Relaxed point defects in BaSrHfSnO6 (F-43m)

Each is one defect in a periodic cell, named by the atoms that it adds and removes. Nearby atoms may have rearranged, and its site needn't be the most stable one. Unless it was free, the lattice is the bulk crystal's, which may come from another functional.

O in place of one Sn atom (Ba6Hf6O37Sn5Sr6, charge -1, atomic moments summing to 0.9 μB), loosely relaxed in r2SCAN:
60
Lattice="8.2417 4.1208 -4.1208 4.1208 -8.2417 -4.1208 -4.1208 -4.1208 -8.2417" pbc="T T T"
O 8.264 -6.379 -14.516
Sn 6.183 -6.213 -14.472
O 6.061 -8.26 -14.367
O 1.95 -10.416 -12.54
Ba 4.073 -8.289 -12.476
O 6.336 -6.119 -12.441
Ba 8.231 -4.14 -12.389
O 6.022 -2.301 -12.36
Sr 4.126 -4.169 -12.291
Ba 4.123 -0.084 -12.34
O 4.141 -6.311 -10.539
O 1.893 -8.275 -10.418
Hf 6.184 -6.188 -10.355
O 2.308 -4.156 -10.362
Sn 2.119 -6.196 -10.283
O 6.06 -4.105 -10.276
O 0.161 -2.193 -10.339
Hf 2.112 -2.102 -10.269
Sn 6.2 -2.053 -10.314
Hf 2.034 -10.303 -10.23
O 0.041 -6.084 -10.157
O 8.274 -5.953 -10.211
O 4.185 -1.847 -10.139
Sr -0.224 -3.933 -8.583
O 6.079 -6.277 -8.408
O 10.102 -2.279 -8.274
O 6.293 -1.891 -8.264
O 6.064 1.942 -8.271
O 2.362 -6.227 -8.216
Ba 4.265 -4.174 -8.156
O 2.022 -2.222 -8.228
Sr 4.082 -0.015 -8.228
Sr 4.436 -8.059 -7.986
Sr 8.101 -4.501 -8.024
O 0.018 -6.247 -6.381
O -1.859 -4.099 -6.446
O 6.439 -3.925 -6.373
O 2.238 -0.019 -6.372
O 2.346 -8.24 -6.33
O 8.226 1.822 -6.251
Hf 1.957 -6.203 -6.163
O 4.13 -2.163 -6.218
Sn 2.056 -2.073 -6.214
O -0.023 -1.976 -6.234
Hf 6.179 -1.939 -6.167
O 5.948 0.071 -6.197
Sn 6.191 2.087 -6.175
O 2.135 -4.178 -6.025
O 8.246 -1.767 -6.015
O 4.291 -6.275 -5.916
O 5.26 -5.529 -5.177
O 2.081 -1.985 -4.151
Ba 0.028 -4.121 -4.146
O 6.043 -2.066 -4.121
O 6.314 2.062 -4.121
Sr 4.037 -3.72 -4.025
Ba 4.017 0.109 -4.026
O 2.298 -4.184 -2.29
Hf 2.013 -2.112 -2.02
O 1.968 -0.193 -1.977

O in place of one Sn atom (Ba6Hf6O37Sn5Sr6, charge +1, atomic moments summing to 0.8 μB), loosely relaxed in r2SCAN:
60
Lattice="8.2417 4.1208 -4.1208 4.1208 -8.2417 -4.1208 -4.1208 -4.1208 -8.2417" pbc="T T T"
Ba 8.238 -8.231 -16.458
O 5.935 -8.27 -14.652
Sn 6.177 -6.213 -14.448
O 8.21 -6.31 -14.302
O 6.21 -4.131 -14.206
Ba 3.993 -8.384 -12.457
O 6.178 -6.418 -12.416
Sr 4.038 -4.144 -12.406
Ba 8.249 -4.148 -12.353
O 2.136 -5.986 -12.328
O 2.024 -10.49 -12.219
O 6.016 -4.089 -10.639
O 1.959 -8.231 -10.426
Hf 6.097 -6.201 -10.434
Hf 2.013 -10.351 -10.269
Sn 2.014 -6.162 -10.277
O 8.188 -6.105 -10.286
Sn 6.167 -2.056 -10.322
O 8.24 -2.089 -10.26
Hf 2.137 -2.036 -10.275
O 4.138 -1.958 -10.284
O 4.087 -6.196 -10.191
O -0.036 -6.014 -10.24
O 6.085 -8.225 -10.136
O 2.07 -4.092 -10.089
O 10.298 -4.101 -10.08
O 0.131 -2.551 -10.129
O 6.184 -0.019 -10.042
Sr 3.97 -8.32 -8.471
O 6.638 -5.922 -8.457
O -1.985 -5.855 -8.263
O 6.22 -2.212 -8.262
O 2.105 -10.086 -8.172
O 2.105 -6.367 -8.201
Ba 4.217 -4.114 -8.186
Sr -0.085 -4.04 -8.185
O 2.167 -1.852 -8.216
Sr 4.164 -0.041 -8.188
Ba 8.226 0.028 -8.218
Sr 8.152 -4.057 -8.135
O 4.309 -6.284 -6.354
O 5.628 -6.71 -6.315
O 2.135 -4.147 -6.296
O 6.081 0.064 -6.349
Hf 1.946 -6.203 -6.178
O 0.003 -2.085 -6.154
Sn 2.077 -2.052 -6.161
Hf 6.184 -2.032 -6.174
O 8.264 -1.918 -6.22
O 6.193 -3.993 -6.064
O 4.123 -2.014 -6.149
O 8.263 1.989 -6.08
Sn 6.188 2.089 -6.125
Sr 4.381 -4.279 -4.31
O 2.256 -5.989 -4.143
O 2.048 -2.119 -4.073
Ba 4.067 0.04 -4.121
O 6.22 1.881 -4.082
O 1.585 0.193 -2.472
Hf 2.062 -2.197 -2.042

Ba in place of one O atom (Ba7Hf6O35Sn6Sr6, charge +4), loosely relaxed in r2SCAN:
60
Lattice="8.2417 4.1208 -4.1208 4.1208 -8.2417 -4.1208 -4.1208 -4.1208 -8.2417" pbc="T T T"
O 5.813 -8.156 -14.554
Sn 5.79 -6.045 -14.453
Ba 8.246 -7.38 -14.297
O 6.444 -6.362 -12.502
Ba 4.166 -8.202 -12.376
O 6.105 -2.088 -12.393
O 1.903 -10.265 -12.273
Sr 3.976 -3.935 -12.286
O 4.124 -6.35 -10.351
O 2.253 -4.066 -10.351
O 5.95 -4.1 -10.411
Hf 2.456 -10.165 -10.312
O -1.682 -8.322 -10.341
O 1.861 -8.277 -10.255
Sn 2.061 -6.174 -10.304
Hf 6.176 -6.147 -10.32
O 8.214 -6.024 -10.259
Hf 2.012 -2.025 -10.288
Sn 6.2 -2.033 -10.315
O 4.104 -1.648 -10.267
O 0.014 -5.993 -10.17
O -0.016 -2.259 -10.16
O 8.261 -2.289 -10.195
O 5.88 1.827 -8.395
Sr 4.259 -7.99 -8.273
O 6.178 -6.103 -8.264
Sr 0.056 -4.233 -8.319
Sr 8.19 -4.248 -8.34
Ba 4.128 -4.111 -8.274
Ba 8.177 -0.008 -8.293
Ba 0.014 -8.182 -8.182
O 2.1 -6.135 -8.247
O 2.074 -1.962 -8.207
O 6.169 -2.006 -8.228
Sr 4.061 -0.25 -7.544
O 2.206 -8.288 -6.401
O -1.687 -4.066 -6.357
O 1.803 -4.14 -6.262
O 8.229 1.82 -6.279
Sn 6.125 2.01 -6.264
Hf 2.059 -6.166 -6.208
Sn 6.193 -6.162 -6.163
O 4.132 -6.053 -6.192
O 6.444 -4.122 -6.225
O 4.122 -2.289 -6.175
Sn 2.104 -2.122 -6.13
Hf 6.139 -2.118 -6.128
O 2.21 0.004 -6.058
O 5.939 -0.019 -6.101
O 0.156 -1.684 -5.927
O 8.069 -1.577 -5.905
Sr 4.148 -4.084 -4.162
O 2.228 -2.246 -4.112
O 6.038 -2.184 -4.087
O 6.188 2.096 -4.14
O 2.247 -6.197 -4.046
Ba 4.116 0.013 -4.012
O 1.939 -0.024 -2.224
Hf 2.128 -2.136 -2.112
Ba -0.008 -0.217 -0.581

Ba in place of one O atom (Ba7Hf6O35Sn6Sr6, charge +3, atomic moments summing to 0.7 μB), loosely relaxed in r2SCAN:
60
Lattice="8.2417 4.1208 -4.1208 4.1208 -8.2417 -4.1208 -4.1208 -4.1208 -8.2417" pbc="T T T"
O 5.984 -8.241 -14.74
Sn 6.101 -6.075 -14.544
O 6.022 -4.091 -14.193
O 10.124 -6.295 -12.49
O 1.772 -10.24 -12.355
Ba 4.228 -8.17 -12.441
O 2.243 -6.144 -12.366
Ba 8.217 -4.119 -12.36
Sr 4.025 -3.985 -12.41
O 6.322 -6.441 -12.345
O 4.122 -2.062 -10.616
Hf 2.321 -10.208 -10.405
O 1.867 -8.267 -10.374
O -0.013 -6.166 -10.433
O 6.047 -4.115 -10.423
Sn 6.223 -2.078 -10.375
Sn 2.068 -6.206 -10.322
Hf 6.129 -6.115 -10.259
Hf 2.016 -2.087 -10.344
O 4.116 -6.315 -10.178
O 8.238 -6.066 -10.239
O 2.091 -4.119 -10.242
O -0.009 -2.201 -10.053
O 8.237 -2.232 -10.139
Ba 4.145 0.208 -9.582
O 1.905 -6.221 -8.294
O -1.917 -6.084 -8.301
Sr -0.008 -4.291 -8.341
Sr 8.279 -4.19 -8.315
Ba 4.12 -4.056 -8.274
O 5.916 -1.857 -8.28
O 2.403 -1.702 -8.254
Ba 8.197 -0.013 -8.282
Sr 4.225 -8.109 -8.237
O 6.316 -6.024 -8.223
Sr 4.087 -0.068 -6.936
O 1.839 -4.082 -6.499
O 4.107 -6.126 -6.383
O -1.787 -4.065 -6.417
O 8.237 -2.055 -6.385
Hf 2.046 -6.129 -6.262
O 0.076 -1.812 -6.277
O 2.106 -8.217 -6.236
Sn 6.171 -6.137 -6.181
O 6.281 -4.104 -6.182
Sn 2.076 -2.108 -6.161
Hf 6.257 -2.102 -6.167
Sn 6.181 2.102 -6.222
O 6.265 0.015 -6.07
O 4.152 -2.206 -5.939
O 2.062 -0.007 -5.836
Ba 4.107 -8.243 -4.483
O 2.25 -5.895 -4.224
Sr 4.196 -4.048 -4.16
O 2.005 -2.3 -4.135
O 6.078 2.02 -4.136
Ba 4.114 0.026 -3.884
O 1.982 0.019 -2.19
Hf 2.052 -2.093 -2.11
O -0.03 -2.025 -2.109

Sr in place of one O atom (Ba6Hf6O35Sn6Sr7, charge +2), loosely relaxed in r2SCAN:
60
Lattice="8.2417 4.1208 -4.1208 4.1208 -8.2417 -4.1208 -4.1208 -4.1208 -8.2417" pbc="T T T"
O 6.022 -8.324 -14.784
Sn 6.276 -5.981 -14.63
O 5.862 -4.02 -14.147
O 9.9 -6.328 -12.469
O 1.97 -10.328 -12.353
Ba 4.284 -8.172 -12.439
O 2.095 -6.12 -12.36
Sr 4.042 -4.078 -12.357
Ba 8.187 -4.125 -12.389
O 6.523 -6.591 -12.21
O 6.092 -4.109 -10.488
Hf 2.243 -10.22 -10.357
O 1.828 -8.272 -10.433
O 4.142 -6.279 -10.373
O 4.119 -2.056 -10.413
Sn 6.173 -2.049 -10.39
Sn 2.07 -6.215 -10.316
Hf 6.159 -6.114 -10.253
Hf 2.03 -2.107 -10.349
O -0.031 -6.122 -10.244
O 2.084 -4.152 -10.176
O 10.224 -4.074 -10.249
O 0.002 -2.209 -10.16
O 8.26 -6.104 -10.027
Sr 3.965 0.176 -9.571
O 2.186 -6.388 -8.312
O -2.152 -6.003 -8.325
Sr -0.123 -4.25 -8.328
Ba 4.14 -4.038 -8.269
Sr 8.332 -4.036 -8.313
O 6.2 -2.046 -8.281
Sr 4.244 -8.057 -8.243
O 6.128 -6.014 -8.205
O 2.339 -1.663 -8.244
Sr 4.113 0.001 -7.015
O 1.851 -4.058 -6.597
O -0.05 -6.181 -6.393
Hf 2.018 -6.102 -6.299
O -2.028 -4.052 -6.317
Sn 6.186 -6.133 -6.177
O 4.09 -6.038 -6.155
Sn 2.085 -2.095 -6.165
Hf 6.334 -2.091 -6.175
O 8.338 -2.07 -6.156
O 6.318 0.014 -6.152
Sn 6.182 2.12 -6.21
O 6.299 -4.103 -6.102
O 4.195 -2.187 -6.076
O 0.03 -1.864 -6.073
O 2.095 -0.032 -5.781
Ba 4.096 -8.226 -4.43
O 1.832 -5.944 -4.31
Sr 4.291 -4.029 -4.256
Ba -0.066 -4.09 -4.159
O 2.198 -2.406 -4.142
O 6.3 1.893 -4.144
Ba 4.144 -0.011 -3.898
O -0.057 -1.836 -2.376
O 1.977 0.042 -2.223
Hf 2.021 -2.073 -2.126

Sr in place of one O atom (Ba6Hf6O35Sn6Sr7, charge +4), loosely relaxed in r2SCAN:
60
Lattice="8.2417 4.1208 -4.1208 4.1208 -8.2417 -4.1208 -4.1208 -4.1208 -8.2417" pbc="T T T"
O 5.93 -8.163 -14.602
Sn 5.91 -6.071 -14.477
Sr 8.248 -7.714 -14.088
O 6.547 -6.42 -12.529
Ba 4.191 -8.188 -12.385
O 1.799 -10.23 -12.291
O 2.005 -6.27 -12.335
Sr 3.934 -3.96 -12.337
O 2.228 -4.073 -10.351
O 5.974 -4.109 -10.42
O 4.104 -1.768 -10.357
Hf 2.359 -10.181 -10.345
O -1.703 -8.296 -10.346
O 1.845 -8.264 -10.263
O 4.127 -6.332 -10.327
Sn 2.061 -6.178 -10.302
Hf 6.164 -6.131 -10.29
Sn 6.196 -2.052 -10.326
Hf 2.013 -2.044 -10.291
O 8.219 -6.056 -10.242
O 0.004 -5.994 -10.24
O 8.254 -2.264 -10.168
O -0.023 -2.23 -10.114
O 5.798 1.792 -8.42
Sr 4.284 -8.047 -8.27
O -2.078 -6.186 -8.278
O 2.032 -6.111 -8.256
O 6.208 -6.09 -8.259
Sr 0.018 -4.265 -8.315
Sr 8.218 -4.244 -8.316
Ba 4.117 -4.08 -8.266
Ba 8.169 -0.001 -8.294
Ba 0.007 -8.194 -8.192
O 2.165 -1.894 -8.213
O 6.095 -1.947 -8.237
Sr 4.072 -0.14 -7.368
O 2.218 -8.272 -6.395
O -1.809 -4.062 -6.395
O 4.124 -6.047 -6.258
O 1.816 -4.121 -6.279
Hf 2.065 -6.152 -6.223
Sn 6.177 -6.144 -6.16
O 6.436 -4.108 -6.244
O 8.219 1.874 -6.249
Sn 6.142 2.045 -6.245
O 4.126 -2.236 -6.092
Sn 2.081 -2.106 -6.141
Hf 6.168 -2.109 -6.133
O 6.037 0.002 -6.051
O 0.089 -1.754 -6.05
O 8.145 -1.677 -6.001
O 2.143 0.014 -6.016
O 2.288 -6.16 -4.084
Sr 4.137 -4.059 -4.144
O 2.114 -2.191 -4.117
O 6.149 2.109 -4.132
Ba 4.108 0.016 -3.98
O 1.93 0 -2.187
Hf 2.101 -2.114 -2.102
Ba -0.009 -0.128 -0.46

Sr in place of one O atom (Ba6Hf6O35Sn6Sr7, charge +3, atomic moments summing to 0.6 μB), loosely relaxed in r2SCAN:
60
Lattice="8.2417 4.1208 -4.1208 4.1208 -8.2417 -4.1208 -4.1208 -4.1208 -8.2417" pbc="T T T"
O 6.075 -8.23 -14.738
Sn 6.145 -6.094 -14.514
O 6.037 -4.1 -14.169
O 9.965 -6.381 -12.481
O 1.87 -10.226 -12.364
Ba 4.223 -8.187 -12.425
O 6.434 -6.507 -12.363
O 2.172 -6.17 -12.366
Sr 4.022 -3.986 -12.394
Ba 8.219 -4.113 -12.349
O 4.117 -2.032 -10.567
Hf 2.262 -10.22 -10.373
O 1.834 -8.271 -10.354
O 6.045 -4.113 -10.441
Sn 6.197 -2.064 -10.367
O 4.122 -6.315 -10.269
Sn 2.064 -6.207 -10.318
O -0.012 -6.12 -10.348
Hf 6.14 -6.117 -10.269
Hf 2.027 -2.091 -10.34
O 8.234 -6.067 -10.17
O 2.105 -4.119 -10.243
O 8.221 -2.175 -10.188
O 0 -2.169 -10.121
Sr 4.1 0.111 -9.595
O 2.006 -6.248 -8.285
O -1.976 -6.07 -8.3
Sr -0.047 -4.28 -8.338
Sr 8.303 -4.183 -8.296
Ba 4.117 -4.047 -8.269
O 5.925 -1.836 -8.283
O 2.372 -1.689 -8.261
Ba 8.191 -0.005 -8.275
Sr 4.229 -8.063 -8.239
O 6.231 -6.044 -8.238
Sr 4.105 -0.019 -7.038
O 1.829 -4.072 -6.513
O -1.95 -4.054 -6.406
O 4.108 -6.085 -6.304
O 8.261 -2.06 -6.314
O 2.083 -8.208 -6.209
Hf 2.045 -6.117 -6.249
Sn 6.179 -6.132 -6.188
O 6.296 -4.097 -6.219
Sn 2.071 -2.093 -6.162
Hf 6.258 -2.092 -6.17
O 0.037 -1.839 -6.15
Sn 6.175 2.106 -6.222
O 6.265 0.019 -6.062
O 4.154 -2.182 -5.996
O 2.078 -0.01 -5.856
Ba 4.125 -8.232 -4.444
O 2.207 -5.888 -4.205
Sr 4.205 -4.047 -4.194
O 2.094 -2.34 -4.131
O 6.131 2.02 -4.139
Ba 4.123 0.009 -3.908
O -0.034 -1.992 -2.187
O 1.981 0.026 -2.198
Hf 2.053 -2.092 -2.112

Sr in place of one O atom (Ba6Hf6O35Sn6Sr7, charge +1, atomic moments summing to 0.6 μB), loosely relaxed in r2SCAN:
60
Lattice="8.2417 4.1208 -4.1208 4.1208 -8.2417 -4.1208 -4.1208 -4.1208 -8.2417" pbc="T T T"
O 5.993 -8.35 -14.821
Sn 6.18 -5.917 -14.668
O 5.791 -3.964 -14.122
O 9.91 -6.284 -12.454
O 2.238 -10.4 -12.395
Ba 4.293 -8.185 -12.435
Ba 8.175 -4.139 -12.409
Sr 4.036 -4.132 -12.335
O 6.56 -6.615 -12.142
O 1.876 -8.254 -10.482
O 6.07 -4.108 -10.518
Hf 2.233 -10.213 -10.399
O 4.141 -6.268 -10.422
Sn 6.187 -2.038 -10.382
Sn 2.069 -6.201 -10.311
O 0.025 -2.194 -10.304
Hf 2.069 -2.065 -10.339
O 4.144 -1.958 -10.283
O -0.028 -6.12 -10.19
Hf 6.161 -6.12 -10.245
O 2.115 -4.145 -10.181
O 10.221 -4.09 -10.237
O 8.264 -6.138 -9.987
Sr 3.982 0.435 -9.683
Sr 4.22 -8.103 -8.263
O 2.256 -6.403 -8.31
O -2.193 -5.953 -8.319
Sr -0.111 -4.206 -8.317
Ba 4.12 -4.04 -8.26
Sr 8.311 -4.043 -8.313
O 6.314 -2.155 -8.273
O 6.069 -5.982 -8.204
O 2.203 -1.747 -8.21
Sr 4.052 -0.048 -7.11
O 1.85 -4.091 -6.559
O -0.041 -6.227 -6.496
Hf 2.001 -6.126 -6.297
Sn 6.204 -6.139 -6.194
O -1.915 -4.08 -6.241
Hf 6.305 -2.099 -6.177
O 6.256 -0.003 -6.197
Sn 6.181 2.105 -6.21
O 6.286 -4.112 -6.051
O 4.174 -2.209 -6.133
Sn 2.067 -2.117 -6.133
O 8.286 -2.036 -6.057
O 4.091 -6.023 -6.05
O 0.054 -1.869 -5.959
O 2.108 -0.042 -5.753
Ba 4.097 -8.233 -4.439
O 1.674 -5.986 -4.327
Ba -0.111 -4.047 -4.166
Sr 4.301 -4.029 -4.25
O 6.407 1.854 -4.154
O 2.264 -2.439 -4.116
O 6.149 -1.982 -4.116
Ba 4.173 -0.01 -3.923
O -0.061 -1.826 -2.424
O 1.964 0.051 -2.265
Hf 2.012 -2.044 -2.115

Hf in place of one O atom (Ba6Hf7O35Sn6Sr6, charge +2), loosely relaxed in r2SCAN:
60
Lattice="8.2417 4.1208 -4.1208 4.1208 -8.2417 -4.1208 -4.1208 -4.1208 -8.2417" pbc="T T T"
O 6.744 -8.448 -14.011
Hf 8.083 -6.902 -13.393
O 2.037 -10.063 -12.381
Ba 4.321 -8.2 -12.427
O 2.034 -6.4 -12.357
O 9.845 -6.263 -12.421
Sr 4.163 -4.073 -12.384
O 5.943 -2.125 -12.403
O 6.637 -6.004 -12.309
O 4.206 -6.026 -10.497
O 1.956 -4.147 -10.456
Hf 2.228 -10.101 -10.444
Sn 2.115 -6.159 -10.351
O -0.023 -6.267 -10.341
Hf 6.268 -6.197 -10.311
Hf 2.116 -2.122 -10.345
Sn 6.15 -2.044 -10.345
O 6.403 -4.109 -10.198
O 4.157 -2.413 -10.216
O 5.589 0.152 -10.187
O 2.352 -8.177 -10.098
O 8.262 -6.184 -9.985
O 9.651 -2.312 -8.453
Sr 0.115 -4.099 -8.431
O 2.086 -5.986 -8.293
Ba 4.187 -4.28 -8.259
Sr 8.114 -4.239 -8.297
Ba 8.048 0.071 -8.307
Ba 0.007 -7.953 -8.231
O 6.055 -6.347 -8.235
O 2.047 -2.39 -8.174
O 6.282 -2.037 -8.232
Sr 4.135 -8.138 -8.142
Sr 4.078 -0.982 -8.019
Sn 10.189 -1.815 -6.589
O -0.117 -5.76 -6.526
O 1.958 -8.184 -6.384
O 2.116 -0.047 -6.388
O 6.207 -4.127 -6.322
Sn 6.203 -6.158 -6.189
Hf 1.987 -6.116 -6.23
O 8.299 -6.037 -6.224
O 0.02 -2.3 -6.189
Sn 6.122 2.095 -6.202
O 4.077 -6.221 -6.108
Sn 2.046 -2.131 -6.099
Hf 6.288 -2.088 -6.12
O 6.245 -0.005 -6.091
O 4.157 -2.161 -6.02
O 8.282 -2.067 -5.958
O 2.211 -4.142 -5.808
Sr 4.243 -4.011 -4.252
Ba 4.066 -8.241 -4.25
O 1.961 -1.725 -4.123
Ba 4.128 -0.016 -4.136
O 6.312 2.191 -4.114
O 1.735 -3.947 -2.276
O -0.095 -1.814 -2.277
Hf 2.009 -1.976 -2.113
O 2.197 0.073 -1.853

Hf in place of one O atom (Ba6Hf7O35Sn6Sr6, charge +4), loosely relaxed in r2SCAN:
60
Lattice="8.2417 4.1208 -4.1208 4.1208 -8.2417 -4.1208 -4.1208 -4.1208 -8.2417" pbc="T T T"
Sn 6.219 -5.879 -14.65
O 4.182 -10.107 -14.314
O 6.779 -8.233 -13.816
Hf 8.019 -6.876 -12.879
O 9.945 -5.989 -12.519
O 1.802 -10.218 -12.362
Ba 4.267 -8.194 -12.395
O 2.217 -6.197 -12.371
O 6.25 -5.987 -12.371
Sr 4.167 -4.099 -12.355
O 6.05 -1.994 -12.378
O 8.216 -6.653 -10.77
O -0.034 -6.288 -10.464
Hf 2.217 -10.198 -10.432
O 6.03 -8.299 -10.358
Sn 2.078 -6.155 -10.354
O 1.934 -4.101 -10.407
O 2.203 -8.21 -10.304
Hf 6.185 -6.205 -10.274
O 4.17 -6.064 -10.303
O 6.472 -4.157 -10.251
O 9.93 -4.099 -10.349
O 4.157 -2.354 -10.304
Hf 2.073 -2.107 -10.322
Sn 6.187 -2.113 -10.345
O 5.427 0.313 -9.977
Sr 0.122 -4.109 -8.412
Ba -0.028 -7.885 -8.281
O 6.349 -6.199 -8.26
O 1.998 -6.052 -8.304
O 10.101 -2.242 -8.339
O 6.336 -2.126 -8.261
Sr 4.147 -8.18 -8.248
Ba 4.156 -4.329 -8.223
Sr 8.205 -4.079 -8.245
O 2.107 -2.333 -8.198
Sr 4.205 -1.154 -8.082
O 4.099 -6.378 -6.351
O -0.081 -5.783 -6.39
O -0.025 -2.355 -6.324
Hf 2.034 -6.159 -6.221
Sn 6.216 -6.162 -6.178
O 6.113 -4.122 -6.183
O 8.376 -2.263 -6.204
O 6.378 0.014 -6.164
O 9.895 0.181 -6.198
Sn 6.119 2.104 -6.237
Sn 2.046 -2.131 -6.128
Hf 6.373 -2.081 -6.115
O 2.271 -4.153 -5.95
O 4.193 -2.099 -5.985
Sr 4.281 -3.951 -4.278
Ba 4.07 -8.227 -4.181
Ba -0.076 -4.077 -4.171
Ba 4.142 -0.023 -4.17
O 1.887 -1.886 -4.138
O 6.058 2.223 -4.128
O -0.112 -1.712 -2.233
Hf 1.99 -1.941 -2.123
O 2.27 0.073 -1.962

Hf in place of one O atom (Ba6Hf7O35Sn6Sr6, charge +6), loosely relaxed in r2SCAN:
60
Lattice="8.2417 4.1208 -4.1208 4.1208 -8.2417 -4.1208 -4.1208 -4.1208 -8.2417" pbc="T T T"
O 6.043 -8.254 -14.582
Sn 6.076 -6.174 -14.449
Ba 4.171 -8.273 -12.489
O 6.804 -6.425 -12.513
O 2.197 -10.477 -12.365
Sr 4.016 -4.147 -12.305
Hf 8.788 -6.793 -12.066
O 1.682 -8.212 -10.599
O 6.011 -4.251 -10.624
O 4.134 -6.397 -10.477
Hf 2.231 -10.064 -10.445
Sn 2.048 -6.185 -10.395
Sn 6.17 -2.278 -10.359
Hf 1.956 -2.154 -10.396
O 4.112 -2.107 -10.424
Hf 6.142 -6.257 -10.321
O 0 -5.987 -10.264
O 8.316 -5.867 -10.31
O 2.162 -4.168 -10.258
O -1.854 -8.273 -10.184
O 8.224 -2.152 -10.18
O 10.468 -4.034 -10.017
O 5.082 0.843 -9.828
Sr 0.136 -4.137 -8.408
Ba -0.01 -7.869 -8.274
O 2.173 -6.314 -8.261
O 6.144 -6.173 -8.343
Ba 4.079 -4.309 -8.278
Sr 8.208 -4.16 -8.274
O 1.869 -2.175 -8.286
O 6.143 -2.164 -8.334
Sr 3.887 -1.025 -8.346
O 2.078 -9.743 -8.202
Sr 4.16 -8.129 -8.182
O -1.918 -5.858 -8.176
Ba -4.032 -4.071 -8.175
O 5.73 0.195 -6.784
O 1.861 -4.131 -6.267
O 2.301 -0.051 -6.344
Sn 6.172 -6.212 -6.222
O 6.37 -4.133 -6.223
O 4.106 -2.29 -6.248
Hf 6.156 -2.168 -6.225
Sn 2.023 -2.112 -6.165
Hf 2.099 -6.139 -6.143
O 4.148 -5.999 -6.148
O 8.203 -1.842 -6.1
O 8.287 1.789 -6.086
O 0.004 -1.879 -6.014
Sn 6.375 2.246 -5.993
Sr 4.005 -4.004 -4.234
O 6.139 -1.901 -4.228
Ba 4.064 -0.053 -4.183
O 2.267 -5.984 -4.052
Ba 0.018 -4.127 -4.119
O 2.11 -2.174 -4.114
O 6.175 1.737 -4.131
O 1.834 -0.011 -2.236
O 4.08 1.906 -2.166
Hf 2.085 -2.027 -2.075

Hf in place of one O atom (Ba6Hf7O35Sn6Sr6, charge +3, atomic moments summing to 0.8 μB), loosely relaxed in r2SCAN:
60
Lattice="8.2417 4.1208 -4.1208 4.1208 -8.2417 -4.1208 -4.1208 -4.1208 -8.2417" pbc="T T T"
Sn 6.206 -5.907 -14.682
O 4.171 -10.11 -14.312
O 6.741 -8.348 -13.882
Hf 8.097 -6.808 -12.967
O 1.818 -10.196 -12.358
Ba 4.281 -8.183 -12.407
O 2.196 -6.235 -12.37
O 6.262 -5.97 -12.362
Sr 4.179 -4.124 -12.361
O 6.052 -2.009 -12.374
O 8.243 -6.636 -10.786
O -0.03 -6.298 -10.458
Hf 2.211 -10.17 -10.416
O 6.024 -8.306 -10.355
Sn 2.089 -6.142 -10.353
O 1.929 -4.105 -10.424
O 9.948 -4.091 -10.38
O 2.244 -8.192 -10.267
Hf 6.216 -6.213 -10.304
O 4.186 -6.047 -10.319
O 4.161 -2.392 -10.308
Hf 2.075 -2.074 -10.323
Sn 6.18 -2.109 -10.339
O 6.505 -4.151 -10.226
O 5.422 0.311 -10.011
Sr 0.12 -4.097 -8.418
O 9.985 -2.257 -8.378
O 1.869 -10.184 -8.335
Ba -0.012 -7.904 -8.28
O 6.345 -6.21 -8.263
O 1.996 -6.035 -8.307
O 6.296 -2.088 -8.257
Ba 8.148 0.046 -8.288
Sr 4.151 -8.184 -8.236
Ba 4.165 -4.317 -8.234
Sr 8.196 -4.089 -8.235
O 2.094 -2.383 -8.185
Sr 4.128 -1.094 -8.085
O -0.097 -5.754 -6.41
O 4.092 -6.38 -6.335
O -0.024 -2.362 -6.321
Hf 2.02 -6.155 -6.224
Sn 6.208 -6.162 -6.18
O 6.092 -4.123 -6.197
O 8.345 -2.269 -6.198
O 9.873 0.175 -6.214
Sn 6.14 2.1 -6.228
Sn 2.035 -2.141 -6.119
Hf 6.347 -2.071 -6.125
O 6.408 0.01 -6.099
O 4.179 -2.082 -5.984
O 2.286 -4.156 -5.919
Sr 4.278 -3.948 -4.264
Ba 4.051 -8.21 -4.164
Ba 4.141 -0.015 -4.165
O 1.885 -1.882 -4.128
O 6.041 2.244 -4.133
O -0.09 -1.691 -2.183
Hf 1.986 -1.955 -2.109
O 2.273 0.072 -1.953

Hf in place of one O atom (Ba6Hf7O35Sn6Sr6, charge +1, atomic moments summing to 0.8 μB), loosely relaxed in r2SCAN:
60
Lattice="8.2417 4.1208 -4.1208 4.1208 -8.2417 -4.1208 -4.1208 -4.1208 -8.2417" pbc="T T T"
Sn 6.243 -5.943 -14.709
O 4.11 -10.143 -14.271
O 6.592 -8.379 -13.869
Hf 8.015 -6.743 -12.796
O 6.018 -2.531 -12.588
Ba 4.266 -8.156 -12.408
O 10.127 -6.163 -12.399
O 1.804 -10.086 -12.305
O 2.122 -6.319 -12.319
O 6.184 -5.88 -12.291
Sr 4.172 -4.18 -12.346
O 8.231 -6.441 -10.658
O 6.053 -8.245 -10.458
Sn 6.223 -2.011 -10.515
Hf 2.204 -10.133 -10.374
O -0.01 -6.301 -10.409
O 1.757 -4.122 -10.44
O 3.97 -2.559 -10.41
Sn 2.084 -6.122 -10.326
Hf 6.18 -6.141 -10.259
O 4.159 -5.978 -10.334
Hf 2.024 -2.085 -10.347
O 2.261 -8.175 -10.122
O 6.502 -4.128 -10.116
O 5.05 0.717 -10.087
Sr 0.175 -4.116 -8.391
O 9.992 -2.412 -8.373
Sr 4.237 -1.178 -8.36
Ba 8.107 -0.035 -8.353
O 2.149 -6.003 -8.297
Ba 12.316 -4.148 -8.265
Ba 0.072 -7.908 -8.231
O 6.265 -6.284 -8.205
Ba 4.212 -4.283 -8.198
Sr 8.105 -4.061 -8.172
O 2.097 -2.418 -8.191
Sr 4.11 -8.163 -8.144
O 6.398 -2.16 -8.087
O 0.137 -5.912 -6.525
O 1.997 -8.214 -6.387
O 4.162 -6.34 -6.259
O -0.03 -2.388 -6.326
Hf 2.091 -6.148 -6.194
O 6.143 -4.126 -6.175
Sn 2.057 -2.08 -6.161
Sn 6.167 2.099 -6.2
Sn 6.204 -6.182 -6.107
O 8.361 -2.105 -6.087
O 4.183 -2.028 -6.082
Hf 6.317 -2.05 -6.102
O 6.362 0.033 -6.009
O 2.307 -4.121 -5.877
Sr 4.22 -3.908 -4.227
O 1.915 -1.679 -4.194
Ba 4.109 0.008 -4.198
O 5.955 2.318 -4.144
O 1.916 -3.968 -2.682
Hf 2.018 -2.022 -2.161
O -0.049 -1.847 -2.192
O 2.238 0.02 -1.782
